Relaxed point defects in SnGe2O6 (C2/c)

Each is one defect in a periodic cell, named by the atoms that it adds and removes. Nearby atoms may have rearranged, and its site needn't be the most stable one. Unless it was free, the lattice is the bulk crystal's, which may come from another functional.

One interstitial Mg atom (Ge16MgO48Sn8, charge +2), loosely relaxed in r2SCAN:
73
Lattice="-9.9923 0 0.1738 -1.7813 9.0602 5.3143 1.7813 9.0602 -5.3143" pbc="T T T"
O -4.556 8.967 -5.075
O -7.326 8.275 -4.4
Ge -1.676 8.303 -4.016
Ge -5.578 8.334 -3.811
Sn -8.639 9.951 -3.832
O -0.277 11.031 -3.694
O -5.21 6.661 -3.519
O 0.067 8.293 -3.448
O -2.735 9.004 -2.818
O -7.755 13.348 -2.622
O -0.436 4.666 -2.392
O -5.424 9.366 -2.416
O -0.472 13.546 -2.341
O -3.205 5.184 -1.833
O -8.172 6.82 -1.814
O -8.202 9.634 -1.804
O -3.242 14.268 -1.834
O -2.925 11.6 -1.443
Sn 0.432 8.147 -1.331
Ge -2.564 9.896 -1.329
Ge -7.55 14.426 -1.259
Ge -1.561 14.355 -1.255
Sn -4.492 3.619 -1.249
Ge -7.539 5.27 -1.213
Ge -1.528 5.327 -1.179
Sn -4.592 12.669 -1.198
O -6.167 2.554 -1.055
Ge -6.524 9.852 -1.138
O -1.157 7.016 -0.975
O -6.176 11.521 -0.795
O -0.853 15.907 -0.759
O -0.862 9.717 -0.745
O -5.857 5.202 -0.619
O -5.881 14.241 -0.602
O -3.656 9.168 -0.161
O -8.637 4.654 -0.015
O -8.63 13.947 0.075
O -6.353 8.715 0.181
O -1.344 4.382 0.28
O -1.404 13.741 0.407
O -4.13 3.839 0.805
O -4.132 12.968 0.826
O -9.085 8.411 0.851
O -8.83 2.019 1.135
O -8.819 11.135 1.085
O -3.829 15.677 1.092
O -3.78 6.509 1.177
Ge -3.432 8.217 1.281
Ge -8.451 3.692 1.445
Ge -2.445 3.66 1.435
Sn -5.438 5.422 1.431
Sn -10.408 9.98 1.447
Ge -8.357 12.77 1.378
Sn -5.423 14.554 1.436
Mg -10.233 15.349 1.412
Ge -7.404 8.226 1.504
Ge -2.475 12.784 1.467
O -2.013 11.121 1.581
O -7.061 6.535 1.734
O -1.743 8.417 1.904
O -6.711 12.97 2.03
O -6.762 3.852 2.067
O -9.469 13.615 2.486
O -4.482 8.796 2.565
O -7.188 9.268 2.886
O -9.975 9.747 3.483
O -9.678 7.038 3.734
O -4.678 11.537 3.696
Ge -4.315 9.855 3.945
Sn -11.261 8.19 4.079
Ge -8.282 9.91 4.098
O -2.623 9.652 4.585
O -5.419 9.237 5.155
